Relaxed structures: amorphous Si80La20 oxynitride with 30% N

A learned potential made each cell by melting and quenching, and set its density. DFT then relaxed only the atoms.

A cell of the glass (La6N14O34Si23), relaxed in r2SCAN:
77
Lattice="10.186 0 0 0 10.186 0 0 0 10.186" pbc="T T T"
O 1.739 6.443 0.035
N 9.388 5.266 0.31
Si 2.985 5.371 0.415
O 4.712 8.592 0.526
O 2.814 1.086 0.641
N 7.498 1.363 0.561
O 2.428 3.813 0.674
Si 8.834 9.29 0.743
O 9.994 8.013 0.758
O 7.358 8.645 0.921
La 2.323 9.028 0.885
Si 5.894 8.37 1.642
Si 8.45 1.629 1.913
O 9.254 3.086 1.915
N 9.403 0.112 2.035
Si 9.491 4.698 1.981
O 3.216 5.73 2.043
O 6.066 6.831 2.133
La 4.595 3.202 2.327
O 0.763 5.032 2.583
O 5.479 9.355 2.833
N 8.515 5.648 3.039
O 1.615 9.263 3.044
Si 2.217 5.171 3.242
Si 6.796 5.901 3.223
O 7.632 1.784 3.31
O 5.96 4.572 3.431
Si 0.055 9.556 3.377
O 2.818 3.791 3.831
O 9.475 8.176 3.866
O 5.107 1.702 4.032
Si 8.835 6.768 4.345
O 2.129 6.279 4.422
Si 6.645 1.659 4.528
O 10.154 0.475 4.579
O 7.171 6.812 4.628
La 4.315 9.665 4.724
O 4.569 7.4 4.873
O 6.828 0.194 5.306
Si 3.241 6.725 5.533
O 6.895 2.761 5.703
O 9.447 6.343 5.785
Si 0.611 0.677 6.032
O 2.29 0.448 6.067
O 2.583 8.059 6.266
La 2.929 3.474 6.435
N 3.851 5.545 6.529
O 0.195 2.124 6.566
La 5.887 6.431 6.82
O 4.704 1.713 6.909
Si 6.918 9.875 6.864
Si 6.137 2.412 7.106
O 8.088 8.773 7.074
N 0.43 9.534 7.075
O 5.553 9.056 7.158
Si 2.108 9.301 7.172
Si 9.712 5.802 7.308
N 0.642 4.599 7.459
O 5.86 3.878 7.794
N 7.078 1.111 7.898
Si 0.401 3.019 8.007
O 8.239 5.272 7.978
Si 9.438 8.821 8.029
N 9.93 7.202 8.408
N 1.902 2.443 8.539
O 2.812 9.384 8.592
N 9.097 2.816 8.922
La 4.915 0.288 9.242
Si 8.244 1.314 9.252
N 9.074 9.909 9.326
Si 5.338 4.075 9.407
Si 8.382 4.353 9.382
N 4.375 5.399 9.699
N 4.569 2.623 9.844
Si 2.814 2.482 9.924
O 6.886 4.23 10.04
Si 0.096 6.656 10.009

A cell of the glass (La6N16O35Si25), relaxed in r2SCAN:
82
Lattice="10.3929 0 0 0 10.3929 0 0 0 10.3929" pbc="T T T"
Si 6.817 4.828 0.039
O 8.701 0.97 0.062
La 0.661 0.101 0.19
Si 7.869 9.925 0.328
O 7.858 6.016 0.477
La 3.927 2.434 0.552
O 9.079 8.861 0.648
N 5.391 4.914 0.909
O 2.903 6.121 1.028
Si 1.353 5.543 1.133
N 4.343 0.112 1.228
Si 3.541 9.057 1.376
N 1.427 3.995 1.633
Si 4.399 6.03 1.718
O 7.033 10.166 1.661
N 1.493 1.288 2.114
O 0.567 6.55 2.152
N 4.517 7.788 2.155
Si 5.652 0.357 2.28
O 2.206 9.181 2.416
O 5.758 1.947 2.542
La 8.732 6.601 2.709
Si 1.662 2.851 2.79
O 3.263 2.861 3.214
O 4.254 5.468 3.249
Si 1.524 0.067 3.254
O 8.722 4.364 3.383
O 10.385 10.006 3.535
O 5.466 9.876 3.672
Si 4.951 8.338 3.807
La 2.201 6.379 4.046
La 5.145 3.518 4.092
O 8.404 8.488 4.103
N 0.788 2.911 4.344
O 6.121 7.344 4.46
Si 9.766 3.994 4.563
Si 9.432 9.498 4.757
N 2.091 0.388 4.949
N 3.636 8.339 4.921
N 0.02 5.567 4.956
Si 1.521 1.962 5.616
O 8.948 0.416 5.663
O 8.88 3.152 5.702
O 3.076 5.115 5.714
N 10.386 8.427 5.771
Si 2.777 9.44 5.756
Si 6.706 7.005 5.942
Si 9.895 6.717 6.012
O 8.267 6.588 6.222
O 2.892 2.607 6.307
O 5.923 5.612 6.308
Si 9.143 1.789 6.578
O 6.019 3.071 6.801
Si 2.944 4.137 6.945
N 0.447 1.866 6.999
O 6.573 8.194 7.014
O 5.83 0.332 7.282
Si 0.607 8.558 7.367
N 2.272 9.07 7.367
Si 5.74 4.547 7.525
N 0.278 6.807 7.59
Si 6.308 1.794 7.868
N 8.052 1.865 7.963
N 1.597 4.263 8.013
O 4.201 4.379 7.966
Si 6.06 9.318 8.099
Si 0.985 2.688 8.458
O 4.651 8.652 8.55
Si 1.327 5.855 8.568
O 2.709 6.748 8.624
O 10.251 9.256 8.586
Si 3.12 8.315 8.721
O 6.646 5.097 8.755
O 5.563 2.108 9.236
La 8.596 7.411 9.168
N 7.137 9.323 9.349
O 1.999 1.796 9.359
O 10.056 2.882 9.399
Si 8.535 2.344 9.553
O 0.648 5.861 10.045
O 2.715 8.808 10.268
O 7.666 3.414 10.392

A cell of the glass (La6N14O34Si23), relaxed in r2SCAN:
77
Lattice="10.186 0 0 0 10.186 0 0 0 10.186" pbc="T T T"
O 9.602 1.859 0.098
Si 5.485 3.307 0.091
N 6.868 7.978 0.593
O 1.857 4.515 0.718
Si 8.084 1.923 0.845
Si 3.542 9.615 0.944
O 7.481 0.404 1.066
O 1.924 9.563 1.203
O 4.096 8.111 1.269
O 5.14 3.531 1.678
Si 5.599 7.572 1.675
O 4.311 0.513 1.829
Si 7.528 9.124 1.778
O 5.295 6.033 2.015
O 9.092 8.882 2.062
Si 1.7 4.523 2.286
O 8.307 2.466 2.406
La 0.748 8.013 2.723
Si 4.836 4.676 2.763
O 1.25 3.056 2.919
O 0.72 5.636 2.948
N 6.348 8.514 2.938
N 3.164 4.587 3.263
Si 4.69 0.84 3.411
N 6.226 1.228 3.764
O 3.615 1.98 3.844
Si 7.701 1.891 3.86
Si 2.494 3.058 4.018
O 5.647 4.581 4.179
N 4.132 9.6 4.292
O 8.871 0.815 4.512
Si 5.533 8.594 4.48
O 9.465 7.324 4.575
La 9.303 4.828 4.807
N 4.971 7.062 4.931
O 7.95 3.096 4.972
N 1.718 8.166 5.087
Si 5.858 5.725 5.368
La 2.822 5.895 5.432
Si 2.874 9.396 5.411
O 2.034 0.59 5.554
N 1.882 3.338 5.566
O 6.378 9.264 5.737
Si 0.14 7.974 5.764
O 7.362 5.603 5.894
Si 9.143 0.657 6.084
O 9.722 9.35 6.425
Si 1.699 1.888 6.471
O 4.897 5.127 6.662
O 0.038 1.69 6.799
O 3.531 8.997 6.882
O 7.763 0.906 6.985
N 0.217 6.739 6.99
Si 6.413 10.123 7.088
O 5.215 1.033 7.497
La 6.913 3.459 7.581
O 9.116 4.436 7.707
N 2.389 1.734 8.034
N 2.584 5.421 7.967
Si 9.206 6.014 8.067
Si 4.299 5.514 8.243
Si 1.403 6.548 8.292
O 6.573 9.091 8.309
Si 3.566 8.466 8.402
O 7.813 6.686 8.479
O 4.502 7.151 8.517
Si 3.925 1.191 8.613
O 1.986 7.995 8.76
N 5.255 4.536 9.142
La 0.908 3.517 9.182
Si 7.528 8.146 9.231
O 0.188 6.008 9.3
O 9.005 8.791 9.296
N 3.749 9.825 9.405
La 0.513 10.087 9.538
O 4.378 2.165 9.8
N 7.083 2.807 9.989

A cell of the glass (La6N14O34Si23), relaxed in r2SCAN:
77
Lattice="10.186 0 0 0 10.186 0 0 0 10.186" pbc="T T T"
Si 3.424 6.543 0.037
O 3.951 1.695 0.191
N 1.74 6.296 0.596
Si 0.693 7.778 0.65
Si 1.006 4.685 0.657
O 8.282 2 0.774
O 2.102 3.506 0.781
Si 7.154 0.816 0.963
La 1.927 0.907 1.034
N 9.308 7.2 1.008
O 4.242 7.566 1.156
O 7.908 9.669 1.349
O 7.011 4.309 1.529
O 6.793 7.177 1.547
La 4.333 3.639 1.764
Si 8.154 8.148 1.781
O 1.148 8.885 1.78
N 10.025 4.35 1.87
Si 7.58 2.902 1.981
O 6.341 1.754 2.092
Si 5.269 7.044 2.326
O 0.376 1.547 2.539
O 4.867 5.592 2.805
Si 10.137 3.046 2.937
O 3.252 1.748 3.106
La 8.594 5.763 3.431
O 8.49 8.178 3.353
N 8.405 2.984 3.479
O 5.582 7.993 3.641
La 0.422 9.068 4.117
O 0.669 3.453 4.371
O 2.532 8.547 4.372
Si 3.119 1.54 4.685
O 0.042 6.705 4.747
O 7.532 0.718 4.902
Si 7.989 2.304 4.997
O 1.556 1.102 5.143
Si 6.007 7.588 5.175
O 4.011 0.324 5.301
N 6.906 6.17 5.275
O 3.207 2.993 5.483
Si 0.687 2.398 5.633
Si 3.386 9.01 5.629
O 9.365 1.925 5.81
O 4.569 7.89 6.015
N 7.106 3.307 6.088
O 1.845 5.369 6.13
O 6.784 8.771 6.09
Si 0.365 6.099 6.204
Si 7.737 10.057 6.298
Si 7.328 5.078 6.49
Si 2.551 3.994 6.628
N 9.207 5.061 6.777
O 9.183 9.45 6.815
O 2.418 9.122 6.937
N 1.108 3.108 7.144
N 0.538 7.299 7.37
O 7.233 0.892 7.464
O 3.74 4.334 7.613
Si 7.127 2.529 7.658
Si 9.895 3.886 7.886
N 6.44 5.312 7.94
Si 1.896 8.117 8.132
Si 9.559 8.351 8.094
O 4.483 0.237 8.171
O 8.563 3.021 8.352
La 5.479 8.433 8.411
Si 5.063 4.481 8.566
O 8.132 7.836 8.643
N 5.75 2.804 8.667
N 3.289 7.518 8.844
Si 4.981 1.338 9.207
O 0.145 4.577 9.333
N 0.677 8.77 9.298
O 6.189 0.407 9.947
La 7.948 5.596 9.867
N 4.518 5.218 10.007

A cell of the glass (La6N16O35Si25), relaxed in r2SCAN:
82
Lattice="10.3929 0 0 0 10.3929 0 0 0 10.3929" pbc="T T T"
Si 1.375 5.316 0.13
O 5.289 9.996 0.204
N 4.976 7.198 0.477
O 3.828 1.959 0.576
O 9.703 9.018 0.779
Si 8.347 8.208 0.865
N 6.433 2.092 1.053
Si 5.378 8.674 1.123
O 2.063 9.483 1.091
La 0.778 1.238 1.255
Si 8.078 2.832 1.36
O 7.615 4.336 1.608
O 6.966 8.728 1.585
Si 4.861 2.476 1.716
N 1.799 5.413 1.798
O 8.548 6.833 1.779
O 4.401 4.101 1.913
N 9.159 2.084 2.482
Si 2.897 4.338 2.546
O 4.445 9.026 2.476
Si 2.765 9.274 2.541
O 2.25 2.81 2.666
Si 1.595 6.351 3.287
N 4.641 1.906 3.434
Si 8.932 6.945 3.369
N 2.22 0.227 3.504
O 6.638 0.206 3.516
N 2.399 7.866 3.486
O 8.806 8.615 3.601
Si 2.933 1.734 3.798
N 0.072 6.646 3.899
Si 8.804 2.017 4.131
N 2.785 5.167 4.083
Si 7.79 9.713 4.204
Si 6.019 1.471 4.399
O 7.254 2.552 4.377
O 7.732 6.411 4.379
La 4.595 7.29 4.491
O 8.913 0.412 4.694
La 0.653 8.998 4.98
O 2.526 2.526 5.164
O 9.802 2.677 5.228
O 6.916 8.883 5.301
Si 2.517 4.17 5.54
O 0.981 4.58 5.94
O 5.928 5.585 5.943
Si 7.551 5.888 5.929
N 5.997 0.977 6.111
O 8.639 4.741 6.174
N 4.475 8.888 6.244
Si 9.986 3.865 6.315
Si 5.967 9.643 6.451
N 3.563 4.341 6.792
O 1.804 8.666 6.872
O 7.758 6.868 7.203
Si 5.09 4.82 7.27
Si 3.269 9.188 7.406
Si 6.566 1.966 7.506
N 6.052 3.519 7.731
O 8.157 1.601 7.793
O 9.465 8.753 7.795
O 6.776 9.244 7.816
O 3.053 0.318 7.906
O 10.162 3.451 7.887
Si 8.005 8.204 8.102
La 3.517 2.389 8.616
N 5.009 5.848 8.609
O 5.747 1.249 8.792
O 3.473 8.279 8.774
Si 8.926 1.321 9.224
O 0.024 0.685 9.345
La 0.813 8.632 9.347
Si 10.155 3.923 9.462
Si 4.034 6.881 9.487
O 7.89 7.715 9.709
O 2.492 6.242 9.774
N 10.217 5.555 9.885
O 7.854 0.374 10.048
O 1.385 3.61 10.068
N 9.02 2.794 10.19
La 6.797 5.471 10.23
Si 6.292 0.813 10.279

A cell of the glass (La6N14O34Si23), relaxed in r2SCAN:
77
Lattice="10.186 0 0 0 10.186 0 0 0 10.186" pbc="T T T"
La 8.83 1.005 0.049
Si 9.277 7.532 0.269
O 8.024 6.506 0.444
O 0.399 4.345 0.513
N 5.558 9.972 0.549
Si 1.969 3.993 0.597
O 8.58 8.967 0.611
O 7.481 2.808 0.696
O 2.464 7.778 0.698
Si 6.003 3.565 0.844
N 4.68 2.37 0.923
Si 3.608 6.564 0.968
Si 1.654 1.053 1.398
N 2.938 5.114 1.409
La 6.513 8.004 1.506
Si 4.636 0.79 1.586
O 1.97 2.657 1.647
O 0.017 7.147 1.568
N 3.016 0.086 1.835
La 8.759 4.616 1.866
O 6.355 4.719 1.908
Si 2.785 8.581 2.131
O 0.243 0.833 2.259
O 4.175 7.593 2.276
O 5.181 0.825 3.134
Si 0.309 7.247 3.155
N 1.715 8.189 3.459
O 0.357 5.717 3.677
O 7.301 9.778 3.722
Si 0.198 1.466 3.799
N 9.581 2.978 3.786
O 9.11 7.923 3.799
La 2.045 4.105 3.869
Si 6.329 0.844 4.248
O 7.069 2.279 4.225
N 1.751 1.799 4.308
Si 8.59 9.226 4.605
O 9.669 0.231 4.669
Si 8.362 2.995 4.94
Si 2.072 8.227 5.229
O 3.19 6.98 5.397
O 7.897 4.504 5.487
O 5.369 5.475 5.473
Si 2.37 1.151 5.732
N 5.94 0.539 5.896
N 2.511 9.679 5.907
O 3.736 2.093 5.951
O 7.934 8.818 6.045
O 0.781 7.662 6.096
O 5.451 8.033 6.144
Si 4.555 6.691 6.219
O 8.763 2.186 6.292
Si 6.507 4.725 6.422
Si 6.421 9.229 6.611
O 5.96 3.211 6.665
Si 5.125 1.826 6.766
N 1.367 1.709 7.074
O 1.146 4.528 7.095
La 9.599 6.092 7.152
Si 9.843 1.635 7.354
O 4.248 6.155 7.741
N 6.875 5.662 7.781
Si 1.377 3.208 8.015
O 9.387 0.282 8.062
O 6.371 9.426 8.219
La 1.581 9.273 8.288
N 4.824 1.495 8.431
O 9.976 2.818 8.538
Si 5.462 5.662 8.783
O 3.746 9.222 8.761
O 10.056 7.451 9.045
Si 5.072 10.042 9.082
N 2.573 3.316 9.263
Si 4.246 2.794 9.455
N 5.31 4.133 9.516
O 1.113 0.662 10.122
O 4.974 6.658 10.147
